Relaxed point defects in InCd2Se8Mg5Tl (P2/m)

Each is one defect in a periodic cell, named by the atoms that it adds and removes. Nearby atoms may have rearranged, and its site needn't be the most stable one. Unless it was free, the lattice is the bulk crystal's, which may come from another functional.

One Cd vacancy (Cd15In8Mg40Se64Tl8), relaxed in r2SCAN:
135
Lattice="7.2906 -8.4117 -0.0008 7.2906 8.4117 -0.0008 -0.0573 0 30.8025" pbc="T T T"
Cd 10.852 2.103 1.337
Cd 10.794 -2.167 1.42
Cd 3.504 -2.038 1.421
In 7.409 -4.186 1.535
In 0.119 -0.02 1.536
In 7.35 0.057 1.533
In 7.35 4.149 1.533
Se 5.934 2.103 2.407
Se 6.088 -6.309 2.545
Se 9.773 -4.379 2.504
Se 2.483 0.173 2.505
Se 6.086 -2.08 2.559
Se 6.086 6.286 2.559
Se 9.701 0.014 2.672
Se 9.701 4.192 2.672
Mg 9.688 -4.212 5.046
Mg 2.397 0.007 5.047
Mg 6.016 2.103 5.025
Mg 6.062 -6.309 5.157
Mg 6.048 -2.095 5.169
Mg 9.677 0.006 5.226
Mg 9.677 4.2 5.226
Mg 6.048 6.301 5.169
Se 7.271 -4.199 5.954
Se 3.612 -2.084 6.004
Se 10.903 -2.122 6.003
Se 7.228 0.031 5.966
Se 14.562 -0.006 5.953
Se 3.615 2.103 5.977
Se 10.933 2.103 6.044
Se 7.228 4.175 5.966
Mg 3.606 2.103 8.544
Cd 7.275 -4.204 8.603
Mg 3.603 -2.092 8.577
Mg 10.894 -2.114 8.576
Cd -0.015 -0.001 8.604
Cd 7.248 0.014 8.614
Mg 10.906 2.103 8.611
Cd 7.248 4.192 8.614
Se 9.756 -4.215 9.513
Se 5.977 -2.106 9.546
Se 2.465 0.009 9.513
Se 9.743 -0.007 9.505
Se 9.743 4.213 9.505
Se 5.977 6.312 9.546
Se 5.993 -6.309 9.558
Se 5.96 2.103 9.568
Mg 6.047 -6.309 12.116
Mg 9.699 -4.209 12.083
Mg 6.042 -2.104 12.107
Mg 2.408 0.003 12.084
Mg 9.695 -0.003 12.078
Mg 6.039 2.103 12.123
Mg 9.695 4.209 12.078
Mg 6.042 6.31 12.107
Se 8.481 -6.309 13.047
Se 8.478 -2.105 13.034
Se 8.482 2.103 13.033
Se 8.478 6.311 13.034
Se 4.827 -4.205 13.06
Se 4.829 -0.004 13.068
Se 12.118 0 13.059
Se 4.829 4.209 13.068
Tl 7.259 -4.204 15.387
Tl 3.619 -2.102 15.386
Tl 10.91 -2.104 15.385
Tl 7.259 -0.002 15.386
Tl 14.549 -0.002 15.387
Tl 3.619 2.103 15.394
Tl 10.909 2.103 15.38
Tl 7.259 4.208 15.386
Se 9.695 -4.206 17.738
Se 2.404 0.001 17.738
Se 9.698 0.001 17.728
Se 9.698 4.205 17.728
Se 6.05 -6.309 17.777
Se 6.039 -2.095 17.777
Se 6.039 2.103 17.775
Se 6.039 6.3 17.777
Mg 8.489 -6.309 18.68
Mg 4.826 -4.204 18.701
Mg 8.482 -2.1 18.664
Mg 4.819 0.006 18.718
Mg 12.117 -0.001 18.7
Mg 8.482 2.103 18.66
Mg 4.819 4.2 18.718
Mg 8.482 6.306 18.664
Se 8.551 -2.102 21.233
Se 8.548 2.103 21.228
Se 8.551 6.308 21.233
Se 8.57 -6.309 21.255
Se 4.774 -4.203 21.285
Se 4.76 0.014 21.309
Se 12.065 -0.003 21.284
Se 4.76 4.192 21.309
Cd 7.265 -4.208 22.156
Mg 3.627 -2.103 22.209
Mg 10.917 -2.103 22.208
Cd -0.026 0.002 22.156
Cd 7.26 -0.001 22.152
Mg 10.916 2.103 22.195
Cd 7.26 4.206 22.152
Mg 3.627 2.103 22.28
Se 7.281 -4.205 24.814
Se 3.607 -2.104 24.79
Se 10.897 -2.102 24.789
Se -0.009 -0.001 24.815
Se 7.274 0.001 24.81
Se 10.896 2.103 24.772
Se 7.274 4.205 24.81
Se 3.614 2.103 24.903
Mg 4.847 -4.211 25.612
Mg 12.138 0.005 25.611
Mg 8.472 2.103 25.639
Mg 8.432 -6.309 25.683
Mg 8.468 -2.098 25.65
Mg 4.869 -0.041 25.663
Mg 4.869 4.247 25.663
Mg 8.468 6.303 25.65
Se 4.872 -4.227 28.164
Se 8.425 -2.093 28.249
Se 12.163 0.021 28.163
Se 8.431 2.103 28.239
Se 8.425 6.298 28.249
Se 8.37 -6.309 28.329
Se 4.896 -0.133 28.258
Se 4.896 4.339 28.258
Cd 3.682 2.103 28.587
In 7.142 -4.119 29.492
In 14.432 -0.087 29.491
In 7.286 0.01 29.481
Cd 10.971 2.103 29.504
In 7.286 4.195 29.481
Cd 3.603 -2.278 29.599
Cd 10.894 -1.928 29.598
